Relaxed structures: Fm-3m Co2MnSi(110) on Fm-3m ScAs(100)

2 cells of Co2MnSi(110) on 3 of ScAs(100), with [1-10] along [011]; the film is strained by +4.1% and −1.8% in the plane and −1.2% along its normal. The learned potential PET-MAD placed the film on the substrate, for up to three pairs of terminations. DFT then relaxed up to 6 Å on each side of the interface, with the rest of the substrate held and the rest of the film rigid, and the same atoms of each slab alone.

The interface (15 As, 24 Co, 12 Mn, 15 Sc and 12 Si atoms), relaxed in r2SCAN+rVV10:
78
Lattice="3.868 0 0 0 11.6041 0 0 0 36" pbc="T T F"
As 1.936 1.936 6.501
As 1.936 5.804 6.501
As 1.936 9.672 6.501
Sc 3.866 0.005 6.681
Sc 3.866 3.873 6.681
Sc 3.866 7.741 6.681
As 3.867 0.001 9.32
Sc 1.934 1.936 9.299
As 3.867 3.869 9.32
Sc 1.934 5.804 9.299
As 3.867 7.737 9.32
Sc 1.934 9.672 9.299
Sc 0 0 12.038
As 1.934 1.934 12.038
Sc 0 3.868 12.038
As 1.934 5.802 12.038
Sc 0 7.736 12.038
As 1.934 9.67 12.038
Sc 1.936 1.921 14.742
As 0.002 3.868 14.69
Sc 1.936 5.814 14.742
As 0.001 7.767 14.816
Sc 1.936 9.67 14.783
As 0.001 11.572 14.816
Sc 0.004 3.867 17.292
As 1.936 1.996 17.441
As 1.936 5.738 17.441
Sc 0.003 0.126 17.52
Sc 0.004 7.608 17.52
As 1.944 9.669 17.976
Co 1.951 2.304 19.804
Co 1.95 5.43 19.804
Co 1.95 8.201 19.932
Mn 0.015 9.668 19.867
Co 1.95 11.136 19.932
Mn 0.019 3.866 20.049
Si 0.016 0.905 20.194
Si 0.016 6.828 20.194
Mn 1.95 0.958 21.929
Co 0.017 2.425 21.947
Si 1.949 3.866 21.896
Co 0.017 5.308 21.947
Mn 1.95 6.776 21.93
Si 1.951 9.669 21.914
Co 0.017 8.273 21.954
Co 0.017 11.064 21.954
Si 0.017 0.959 23.901
Co 1.951 2.414 23.885
Mn 0.017 3.867 23.896
Co 1.951 5.319 23.885
Si 0.017 6.774 23.901
Co 1.951 8.217 23.886
Mn 0.017 9.669 23.915
Co 1.951 11.12 23.886
Mn 1.949 0.965 25.842
Co 0.015 2.416 25.842
Si 1.949 3.866 25.842
Co 0.015 5.317 25.842
Mn 1.949 6.767 25.842
Co 0.015 8.218 25.842
Si 1.949 9.668 25.842
Co 0.015 11.119 25.842
Si 0.015 0.965 27.788
Co 1.949 2.416 27.788
Mn 0.015 3.866 27.788
Co 1.949 5.317 27.788
Si 0.015 6.767 27.788
Co 1.949 8.218 27.788
Mn 0.015 9.668 27.788
Co 1.949 11.119 27.788
Mn 1.949 0.965 29.734
Co 0.015 2.416 29.734
Si 1.949 3.866 29.734
Co 0.015 5.317 29.734
Mn 1.949 6.767 29.734
Co 0.015 8.218 29.734
Si 1.949 9.668 29.734
Co 0.015 11.119 29.734

The strained slab of Fm-3m Co2MnSi(110) alone (24 Co, 12 Mn and 12 Si atoms), relaxed in r2SCAN+rVV10:
48
Lattice="3.868 0 0 0 11.6041 0 0 0 23.04" pbc="T T F"
Mn 1.247 3.853 6.574
Mn 1.247 9.655 6.574
Si 1.247 0.952 6.741
Co 3.181 2.304 6.671
Co 3.181 5.403 6.671
Si 1.247 6.754 6.741
Co 3.181 8.106 6.671
Co 3.181 11.204 6.671
Si 3.181 3.853 8.544
Si 3.181 9.655 8.544
Mn 3.181 0.952 8.623
Co 1.247 2.424 8.611
Co 1.247 5.282 8.611
Mn 3.181 6.754 8.623
Co 1.247 8.226 8.611
Co 1.247 11.085 8.611
Si 1.247 0.952 10.544
Co 3.181 2.407 10.547
Co 3.181 5.3 10.547
Si 1.247 6.754 10.544
Co 3.181 8.209 10.547
Co 3.181 11.102 10.547
Mn 1.247 3.853 10.553
Mn 1.247 9.655 10.553
Mn 3.181 0.952 12.493
Co 1.247 2.403 12.493
Si 3.181 3.853 12.493
Co 1.247 5.304 12.493
Mn 3.181 6.754 12.493
Co 1.247 8.205 12.493
Si 3.181 9.655 12.493
Co 1.247 11.106 12.493
Si 1.247 0.952 14.439
Co 3.181 2.403 14.439
Mn 1.247 3.853 14.439
Co 3.181 5.304 14.439
Si 1.247 6.754 14.439
Co 3.181 8.205 14.439
Mn 1.247 9.655 14.439
Co 3.181 11.106 14.439
Mn 3.181 0.952 16.384
Co 1.247 2.403 16.384
Si 3.181 3.853 16.384
Co 1.247 5.304 16.384
Mn 3.181 6.754 16.384
Co 1.247 8.205 16.384
Si 3.181 9.655 16.384
Co 1.247 11.106 16.384
